Relaxed structures from a DFT study of SiMe3Cl adsorbed on bare Pt(111)

They can include metastable forms and reference structures, such as a clean host or a free molecule. Learned potentials proposed many of the starting structures, and made any amorphous part.

A slab (C3ClH9Pt64Si), relaxed in r2SCAN+rVV10 with the first 32 atoms held:
78
Lattice="11.1024 0 0 -5.5512 9.615 0 0 0 28" pbc="T T F"
Pt 0 1.603 5
Pt 2.776 1.603 5
Pt 5.551 1.603 5
Pt 8.327 1.603 5
Pt -1.388 4.006 5
Pt 1.388 4.006 5
Pt 4.163 4.006 5
Pt 6.939 4.006 5
Pt -2.776 6.41 5
Pt 0 6.41 5
Pt 2.776 6.41 5
Pt 5.551 6.41 5
Pt -4.163 8.814 5
Pt -1.388 8.814 5
Pt 1.388 8.814 5
Pt 4.163 8.814 5
Pt 1.388 0.801 7.266
Pt 4.163 0.801 7.266
Pt 6.939 0.801 7.266
Pt 9.715 0.801 7.266
Pt 0 3.205 7.266
Pt 2.776 3.205 7.266
Pt 5.551 3.205 7.266
Pt 8.327 3.205 7.266
Pt -1.388 5.609 7.266
Pt 1.388 5.609 7.266
Pt 4.163 5.609 7.266
Pt 6.939 5.609 7.266
Pt -2.776 8.012 7.266
Pt 0 8.012 7.266
Pt 2.776 8.012 7.266
Pt 5.551 8.012 7.266
Pt 5.549 0.002 9.508
Pt 11.099 0 9.509
Pt -1.388 2.402 9.504
Pt 1.383 2.402 9.505
Pt 4.16 2.402 9.509
Pt 6.938 2.402 9.509
Pt -0.002 4.817 9.526
Pt 2.775 4.805 9.508
Pt 5.548 4.809 9.508
Pt 8.322 4.805 9.507
Pt -4.166 7.214 9.503
Pt -1.38 7.206 9.527
Pt 1.378 7.206 9.522
Pt 4.161 7.214 9.503
Pt -2.78 9.613 9.505
Pt 2.776 9.612 9.503
Pt -0.004 1.598 11.794
Pt 2.77 1.602 11.794
Pt 5.545 1.605 11.794
Pt 8.321 1.599 11.791
Pt -1.403 3.986 11.78
Pt 1.394 3.988 11.785
Pt 4.162 4.002 11.794
Pt 6.926 4.001 11.794
Pt -2.803 6.408 11.78
Pt 2.789 6.406 11.778
Pt 5.543 6.409 11.791
Pt -4.172 8.817 11.792
Pt -1.402 8.832 11.784
Pt 1.39 8.831 11.778
Pt 4.16 8.813 11.792
Pt -0.01 6.409 11.853
H -2.011 3.919 14.201
H -3.221 6.721 14.207
Cl 0.228 6.525 14.432
C -1.654 4.044 15.233
C -2.87 6.897 15.234
H -0.729 3.474 15.339
H -2.638 7.96 15.326
Si -1.406 5.836 15.626
H 8.693 3.605 15.891
H -3.703 6.662 15.904
C -0.773 6.106 17.353
H 0.139 5.534 17.534
H -0.559 7.16 17.534
H -1.523 5.783 18.081

A slab (C3ClH9Pt64Si), relaxed in r2SCAN+rVV10 with the first 32 atoms held:
78
Lattice="11.1024 0 0 -5.5512 9.615 0 0 0 28" pbc="T T F"
Pt 0 1.603 5
Pt 2.776 1.603 5
Pt 5.551 1.603 5
Pt 8.327 1.603 5
Pt -1.388 4.006 5
Pt 1.388 4.006 5
Pt 4.163 4.006 5
Pt 6.939 4.006 5
Pt -2.776 6.41 5
Pt 0 6.41 5
Pt 2.776 6.41 5
Pt 5.551 6.41 5
Pt -4.163 8.814 5
Pt -1.388 8.814 5
Pt 1.388 8.814 5
Pt 4.163 8.814 5
Pt 1.388 0.801 7.266
Pt 4.163 0.801 7.266
Pt 6.939 0.801 7.266
Pt 9.715 0.801 7.266
Pt 0 3.205 7.266
Pt 2.776 3.205 7.266
Pt 5.551 3.205 7.266
Pt 8.327 3.205 7.266
Pt -1.388 5.609 7.266
Pt 1.388 5.609 7.266
Pt 4.163 5.609 7.266
Pt 6.939 5.609 7.266
Pt -2.776 8.012 7.266
Pt 0 8.012 7.266
Pt 2.776 8.012 7.266
Pt 5.551 8.012 7.266
Pt 5.55 0.004 9.508
Pt 8.327 0 9.505
Pt 11.1 0.001 9.509
Pt -1.388 2.404 9.505
Pt 1.383 2.403 9.503
Pt 4.161 2.404 9.509
Pt 6.939 2.404 9.508
Pt -0.002 4.818 9.524
Pt 2.776 4.807 9.508
Pt 5.55 4.81 9.509
Pt 8.323 4.807 9.508
Pt -4.164 7.215 9.504
Pt -1.379 7.206 9.526
Pt 1.378 7.208 9.524
Pt 4.162 7.216 9.503
Pt -2.779 9.614 9.504
Pt -0.005 1.603 11.793
Pt 2.77 1.608 11.791
Pt 5.548 1.612 11.794
Pt 8.323 1.605 11.793
Pt -1.403 3.993 11.784
Pt 1.394 3.993 11.78
Pt 4.163 4.006 11.793
Pt 6.929 4.005 11.794
Pt -2.801 6.41 11.782
Pt 2.791 6.411 11.779
Pt 5.544 6.412 11.791
Pt -4.173 8.819 11.793
Pt -1.4 8.836 11.781
Pt 1.392 8.834 11.783
Pt 4.161 8.818 11.793
Pt -0.007 6.415 11.852
H -3.187 6.483 14.207
H -1.673 9.138 14.205
Cl 0.245 6.287 14.441
C -2.87 6.28 15.241
C -1.338 8.97 15.239
H -2.77 5.198 15.349
H -0.357 9.438 15.35
Si -1.293 7.163 15.634
H -3.674 6.624 15.898
H -2.046 9.485 15.895
C -0.703 6.829 17.364
H 0.265 7.296 17.55
H -0.609 5.758 17.551
H -1.419 7.237 18.083

A slab (C3ClH9Pt64Si), relaxed in r2SCAN+rVV10 with the first 32 atoms held:
78
Lattice="11.1024 0 0 -5.5512 9.615 0 0 0 28" pbc="T T F"
Pt 0 1.603 5
Pt 2.776 1.603 5
Pt 5.551 1.603 5
Pt 8.327 1.603 5
Pt -1.388 4.006 5
Pt 1.388 4.006 5
Pt 4.163 4.006 5
Pt 6.939 4.006 5
Pt -2.776 6.41 5
Pt 0 6.41 5
Pt 2.776 6.41 5
Pt 5.551 6.41 5
Pt -4.163 8.814 5
Pt -1.388 8.814 5
Pt 1.388 8.814 5
Pt 4.163 8.814 5
Pt 1.388 0.801 7.266
Pt 4.163 0.801 7.266
Pt 6.939 0.801 7.266
Pt 9.715 0.801 7.266
Pt 0 3.205 7.266
Pt 2.776 3.205 7.266
Pt 5.551 3.205 7.266
Pt 8.327 3.205 7.266
Pt -1.388 5.609 7.266
Pt 1.388 5.609 7.266
Pt 4.163 5.609 7.266
Pt 6.939 5.609 7.266
Pt -2.776 8.012 7.266
Pt 0 8.012 7.266
Pt 2.776 8.012 7.266
Pt 5.551 8.012 7.266
Pt 0 0.001 9.508
Pt 2.776 -0.001 9.508
Pt 5.552 -0.001 9.511
Pt 8.327 -0.001 9.507
Pt -1.387 2.403 9.508
Pt 1.387 2.402 9.508
Pt 4.163 2.403 9.509
Pt 6.94 2.403 9.509
Pt -2.775 4.806 9.509
Pt 0 4.807 9.508
Pt 2.776 4.806 9.509
Pt 5.551 4.807 9.51
Pt -4.164 7.211 9.51
Pt -1.388 7.211 9.511
Pt 1.388 7.211 9.511
Pt 4.164 7.211 9.51
Pt 0 1.601 11.791
Pt 2.775 1.605 11.79
Pt 5.552 1.608 11.791
Pt 8.329 1.604 11.79
Pt -1.39 4.002 11.79
Pt 1.39 4.003 11.79
Pt 4.165 4.005 11.792
Pt 6.939 4.005 11.792
Pt -2.78 6.406 11.79
Pt 0.001 6.403 11.792
Pt 2.782 6.405 11.79
Pt 5.552 6.408 11.792
Pt -4.167 8.812 11.79
Pt -1.393 8.816 11.792
Pt 1.394 8.816 11.792
Pt 4.168 8.812 11.79
H 0.034 6.206 14.131
H -1.531 8.86 14.118
H 1.552 8.895 14.104
C 0.047 6.228 15.238
C -1.518 8.86 15.226
C 1.546 8.9 15.212
H 7.112 0.33 15.53
H 2.469 8.419 15.542
H 3.991 0.286 15.551
H -0.828 5.674 15.582
H 0.945 5.699 15.562
H -2.424 8.351 15.558
Si 0.029 8.001 15.798
Cl 0.043 8.021 17.872

A slab (C3ClH9Pt64Si), relaxed in r2SCAN+rVV10 with the first 32 atoms held:
78
Lattice="11.1024 0 0 -5.5512 9.615 0 0 0 28" pbc="T T F"
Pt 0 1.603 5
Pt 2.776 1.603 5
Pt 5.551 1.603 5
Pt 8.327 1.603 5
Pt -1.388 4.006 5
Pt 1.388 4.006 5
Pt 4.163 4.006 5
Pt 6.939 4.006 5
Pt -2.776 6.41 5
Pt 0 6.41 5
Pt 2.776 6.41 5
Pt 5.551 6.41 5
Pt -4.163 8.814 5
Pt -1.388 8.814 5
Pt 1.388 8.814 5
Pt 4.163 8.814 5
Pt 1.388 0.801 7.266
Pt 4.163 0.801 7.266
Pt 6.939 0.801 7.266
Pt 9.715 0.801 7.266
Pt 0 3.205 7.266
Pt 2.776 3.205 7.266
Pt 5.551 3.205 7.266
Pt 8.327 3.205 7.266
Pt -1.388 5.609 7.266
Pt 1.388 5.609 7.266
Pt 4.163 5.609 7.266
Pt 6.939 5.609 7.266
Pt -2.776 8.012 7.266
Pt 0 8.012 7.266
Pt 2.776 8.012 7.266
Pt 5.551 8.012 7.266
Pt 2.78 0.017 9.536
Pt -1.388 2.413 9.5
Pt 1.386 2.41 9.512
Pt 4.162 2.402 9.513
Pt 6.947 2.407 9.501
Pt -2.772 4.813 9.502
Pt 2.778 4.805 9.514
Pt 5.533 4.795 9.544
Pt -4.146 7.204 9.5
Pt -1.376 7.191 9.528
Pt 1.365 7.201 9.53
Pt 4.168 7.21 9.501
Pt -5.547 9.606 9.499
Pt -0.001 9.604 9.502
Pt 2.773 9.606 9.504
Pt 0.024 4.816 9.57
Pt 2.777 1.481 11.783
Pt -0.032 1.576 11.761
Pt 5.591 1.577 11.759
Pt 8.33 1.589 11.797
Pt -1.428 3.997 11.801
Pt 6.988 4.005 11.802
Pt 1.286 4.062 11.786
Pt 4.274 4.063 11.79
Pt -2.772 6.406 11.817
Pt 2.782 6.45 11.759
Pt 5.582 6.443 11.8
Pt -4.18 8.771 11.799
Pt -1.369 8.771 11.791
Pt 1.402 8.815 11.803
Pt 4.162 8.814 11.8
Pt -0.019 6.441 12.01
Cl 2.794 3.2 13.568
Si -0.046 6.518 14.357
H 2.401 6.069 14.639
H -0.839 8.875 14.622
H -0.054 4.045 14.737
H -1.702 4.684 14.685
H -2.199 7.742 14.686
H 2.064 7.804 14.686
C -0.684 4.888 15.029
C 1.692 6.823 14.991
C -1.158 7.892 14.981
H -0.701 4.94 16.124
H 1.68 6.788 16.087
H -1.114 7.907 16.077

A slab (C3ClH9Pt64Si), relaxed in rev-vdW-DF2 with the first 32 atoms held:
78
Lattice="11.1835 0 0 -5.5917 9.6852 0 0 0 28.2044" pbc="T T F"
Pt 0 1.615 5.037
Pt 2.796 1.615 5.037
Pt 5.591 1.615 5.037
Pt 8.388 1.615 5.037
Pt -1.398 4.035 5.037
Pt 1.398 4.035 5.037
Pt 4.193 4.035 5.037
Pt 6.99 4.035 5.037
Pt -2.796 6.457 5.037
Pt 0 6.457 5.037
Pt 2.796 6.457 5.037
Pt 5.592 6.457 5.037
Pt -4.193 8.878 5.037
Pt -1.398 8.878 5.037
Pt 1.398 8.878 5.037
Pt 4.193 8.878 5.037
Pt 1.398 0.807 7.319
Pt 4.193 0.807 7.319
Pt 6.99 0.807 7.319
Pt 9.786 0.807 7.319
Pt 0 3.228 7.319
Pt 2.796 3.228 7.319
Pt 5.592 3.228 7.319
Pt 8.388 3.228 7.319
Pt -1.398 5.65 7.319
Pt 1.398 5.65 7.319
Pt 4.193 5.65 7.319
Pt 6.99 5.65 7.319
Pt -2.796 8.07 7.319
Pt 0 8.07 7.319
Pt 2.796 8.07 7.319
Pt 5.592 8.07 7.319
Pt 2.797 0.002 9.577
Pt 8.39 0 9.578
Pt -1.398 2.42 9.575
Pt 1.398 2.42 9.577
Pt 4.197 2.42 9.578
Pt 6.995 2.42 9.573
Pt 0.004 4.841 9.576
Pt 2.797 4.844 9.578
Pt 5.592 4.841 9.577
Pt -2.794 4.851 9.592
Pt -4.185 7.26 9.592
Pt -1.406 7.258 9.593
Pt 1.399 7.266 9.574
Pt 4.196 7.267 9.573
Pt -5.592 9.684 9.575
Pt 0.003 9.683 9.573
Pt 0.004 1.614 11.876
Pt 2.8 1.62 11.876
Pt 5.597 1.616 11.873
Pt 8.392 1.613 11.876
Pt -1.385 4.022 11.866
Pt 1.407 4.032 11.875
Pt 4.194 4.034 11.876
Pt 6.984 4.022 11.863
Pt -2.788 6.458 11.936
Pt 0.023 6.455 11.865
Pt 2.802 6.457 11.873
Pt 5.579 6.456 11.862
Pt -4.196 8.893 11.867
Pt -1.386 8.895 11.866
Pt 1.407 8.881 11.875
Pt 4.197 8.88 11.876
H 0.344 6.274 14.344
H -1.064 9.055 14.352
Cl -3.073 6.318 14.58
C 0.043 6.113 15.398
C -1.335 8.905 15.415
H -0.112 5.033 15.54
H -2.277 9.442 15.601
Si -1.486 7.091 15.802
H 0.884 6.435 16.033
H -0.54 9.364 16.025
C -2.102 6.775 17.538
H -2.259 5.702 17.715
H -3.049 7.3 17.726
H -1.359 7.137 18.265

A slab (C3ClH9Pt64Si), relaxed in vdW-DF2 with the first 32 atoms held:
78
Lattice="11.6431 0 0 -5.8215 10.0832 0 0 0 29.3636" pbc="T T F"
Pt 0 1.681 5.243
Pt 2.911 1.681 5.243
Pt 5.821 1.681 5.243
Pt 8.732 1.681 5.243
Pt -1.456 4.201 5.243
Pt 1.456 4.201 5.243
Pt 4.366 4.201 5.243
Pt 7.277 4.201 5.243
Pt -2.911 6.722 5.243
Pt 0 6.722 5.243
Pt 2.911 6.722 5.243
Pt 5.821 6.722 5.243
Pt -4.366 9.243 5.243
Pt -1.456 9.243 5.243
Pt 1.456 9.243 5.243
Pt 4.366 9.243 5.243
Pt 1.456 0.84 7.62
Pt 4.366 0.84 7.62
Pt 7.277 0.84 7.62
Pt 10.188 0.84 7.62
Pt 0 3.361 7.62
Pt 2.911 3.361 7.62
Pt 5.821 3.361 7.62
Pt 8.732 3.361 7.62
Pt -1.456 5.882 7.62
Pt 1.456 5.882 7.62
Pt 4.366 5.882 7.62
Pt 7.277 5.882 7.62
Pt -2.911 8.402 7.62
Pt 0 8.402 7.62
Pt 2.911 8.402 7.62
Pt 5.821 8.402 7.62
Pt 0.001 0 9.97
Pt 2.913 0.003 9.97
Pt 5.827 0 9.968
Pt 8.736 0.002 9.972
Pt -1.454 2.52 9.97
Pt 1.457 2.521 9.971
Pt 4.37 2.521 9.972
Pt 7.282 2.52 9.968
Pt -2.908 5.047 9.977
Pt 0.004 5.04 9.969
Pt 2.914 5.043 9.972
Pt 5.823 5.042 9.97
Pt -4.36 7.561 9.978
Pt -1.458 7.56 9.977
Pt 1.459 7.566 9.967
Pt 4.369 7.566 9.969
Pt 0.007 1.683 12.375
Pt 2.917 1.688 12.375
Pt 5.83 1.684 12.373
Pt 8.74 1.682 12.375
Pt -1.442 4.195 12.365
Pt 1.467 4.2 12.374
Pt 4.37 4.202 12.374
Pt 7.277 4.194 12.363
Pt -2.903 6.725 12.393
Pt 0.022 6.722 12.358
Pt 2.92 6.725 12.373
Pt 5.817 6.723 12.363
Pt 1.466 9.247 12.374
Pt 4.372 9.247 12.375
Pt -4.363 9.255 12.366
Pt -1.443 9.259 12.361
H 0.2 6.617 15.065
H -1.295 9.37 15.084
Cl -3.2 6.563 15.504
C -0.016 6.492 16.133
C -1.495 9.245 16.155
H -0.111 5.422 16.332
H -2.433 9.758 16.382
Si -1.575 7.425 16.614
H 0.845 6.872 16.693
H -0.689 9.743 16.703
C -2.015 7.173 18.428
H -2.117 6.112 18.666
H -2.953 7.671 18.679
H -1.228 7.59 19.064

A slab (C3ClH9Pt64Si), relaxed in rev-vdW-DF2 with the first 32 atoms held:
78
Lattice="11.1835 0 0 -5.5917 9.6852 0 0 0 28.2044" pbc="T T F"
Pt 0 1.615 5.037
Pt 2.796 1.615 5.037
Pt 5.591 1.615 5.037
Pt 8.388 1.615 5.037
Pt -1.398 4.035 5.037
Pt 1.398 4.035 5.037
Pt 4.193 4.035 5.037
Pt 6.99 4.035 5.037
Pt -2.796 6.457 5.037
Pt 0 6.457 5.037
Pt 2.796 6.457 5.037
Pt 5.592 6.457 5.037
Pt -4.193 8.878 5.037
Pt -1.398 8.878 5.037
Pt 1.398 8.878 5.037
Pt 4.193 8.878 5.037
Pt 1.398 0.807 7.319
Pt 4.193 0.807 7.319
Pt 6.99 0.807 7.319
Pt 9.786 0.807 7.319
Pt 0 3.228 7.319
Pt 2.796 3.228 7.319
Pt 5.592 3.228 7.319
Pt 8.388 3.228 7.319
Pt -1.398 5.65 7.319
Pt 1.398 5.65 7.319
Pt 4.193 5.65 7.319
Pt 6.99 5.65 7.319
Pt -2.796 8.07 7.319
Pt 0 8.07 7.319
Pt 2.796 8.07 7.319
Pt 5.592 8.07 7.319
Pt 2.8 0.015 9.603
Pt -1.398 2.429 9.569
Pt 1.396 2.427 9.581
Pt 4.193 2.42 9.582
Pt 6.997 2.424 9.571
Pt -2.793 4.847 9.57
Pt 2.798 4.84 9.582
Pt 5.576 4.832 9.61
Pt 0.02 4.852 9.634
Pt -1.385 7.245 9.597
Pt -4.178 7.258 9.569
Pt 1.375 7.254 9.6
Pt 4.197 7.263 9.57
Pt 0 9.676 9.57
Pt 2.793 9.677 9.574
Pt 5.595 9.678 9.569
Pt -0.031 1.59 11.846
Pt 5.631 1.59 11.844
Pt 2.801 6.495 11.842
Pt 2.798 1.502 11.866
Pt 8.391 1.602 11.879
Pt -1.434 4.029 11.879
Pt 7.035 4.034 11.883
Pt 1.304 4.088 11.868
Pt 4.298 4.089 11.873
Pt -2.793 6.454 11.892
Pt 5.62 6.489 11.882
Pt -4.209 8.841 11.88
Pt -1.379 8.84 11.872
Pt 1.41 8.879 11.883
Pt 4.192 8.879 11.881
Pt -0.019 6.484 12.099
Cl 2.824 3.23 13.68
Si -0.065 6.535 14.472
H -1.071 8.828 14.732
H -1.566 4.547 14.783
H 2.423 6.278 14.759
H -2.329 7.565 14.819
H 1.946 7.993 14.823
H 0.146 4.061 14.889
C -0.573 4.851 15.149
C 1.65 6.975 15.118
C -1.295 7.815 15.103
H 1.632 6.926 16.222
H -1.236 7.835 16.206
H -0.623 4.926 16.25

A slab (C3ClH9Pt64Si), relaxed in vdW-DF2 with the first 32 atoms held:
78
Lattice="11.6431 0 0 -5.8215 10.0832 0 0 0 29.3636" pbc="T T F"
Pt 0 1.681 5.243
Pt 2.911 1.681 5.243
Pt 5.821 1.681 5.243
Pt 8.732 1.681 5.243
Pt -1.456 4.201 5.243
Pt 1.456 4.201 5.243
Pt 4.366 4.201 5.243
Pt 7.277 4.201 5.243
Pt -2.911 6.722 5.243
Pt 0 6.722 5.243
Pt 2.911 6.722 5.243
Pt 5.821 6.722 5.243
Pt -4.366 9.243 5.243
Pt -1.456 9.243 5.243
Pt 1.456 9.243 5.243
Pt 4.366 9.243 5.243
Pt 1.456 0.84 7.62
Pt 4.366 0.84 7.62
Pt 7.277 0.84 7.62
Pt 10.188 0.84 7.62
Pt 0 3.361 7.62
Pt 2.911 3.361 7.62
Pt 5.821 3.361 7.62
Pt 8.732 3.361 7.62
Pt -1.456 5.882 7.62
Pt 1.456 5.882 7.62
Pt 4.366 5.882 7.62
Pt 7.277 5.882 7.62
Pt -2.911 8.402 7.62
Pt 0 8.402 7.62
Pt 2.911 8.402 7.62
Pt 5.821 8.402 7.62
Pt 2.922 0.014 9.997
Pt -1.452 2.536 9.956
Pt 1.458 2.535 9.982
Pt 4.361 2.52 9.98
Pt 7.286 2.526 9.957
Pt -2.904 5.049 9.96
Pt 2.913 5.034 9.979
Pt 5.799 5.025 10.016
Pt -1.431 7.529 10.004
Pt 1.42 7.544 9.999
Pt -4.336 7.551 9.956
Pt 4.373 7.557 9.957
Pt -5.811 10.072 9.954
Pt -0.003 10.067 9.959
Pt 2.906 10.068 9.962
Pt 0.029 5.06 10.05
Pt 2.918 1.507 12.346
Pt -0.039 1.646 12.323
Pt 5.875 1.641 12.322
Pt 2.913 6.78 12.317
Pt 8.739 1.658 12.372
Pt -1.511 4.188 12.384
Pt 7.347 4.198 12.384
Pt 1.306 4.294 12.354
Pt 4.522 4.284 12.363
Pt -2.895 6.716 12.41
Pt 5.869 6.771 12.379
Pt -4.382 9.186 12.379
Pt -1.423 9.177 12.373
Pt 1.474 9.239 12.386
Pt 4.366 9.243 12.375
Pt -0.023 6.77 12.766
Cl 2.934 3.401 14.222
Si -0.021 6.798 15.178
H 2.469 6.498 15.449
H -1.526 4.801 15.491
H -2.269 7.872 15.54
H 2.037 8.215 15.498
H -1 9.105 15.471
H 0.175 4.314 15.562
C -0.534 5.096 15.842
C 1.723 7.214 15.803
C -1.24 8.1 15.827
H -0.564 5.151 16.937
H 1.714 7.179 16.9
H -1.186 8.107 16.923
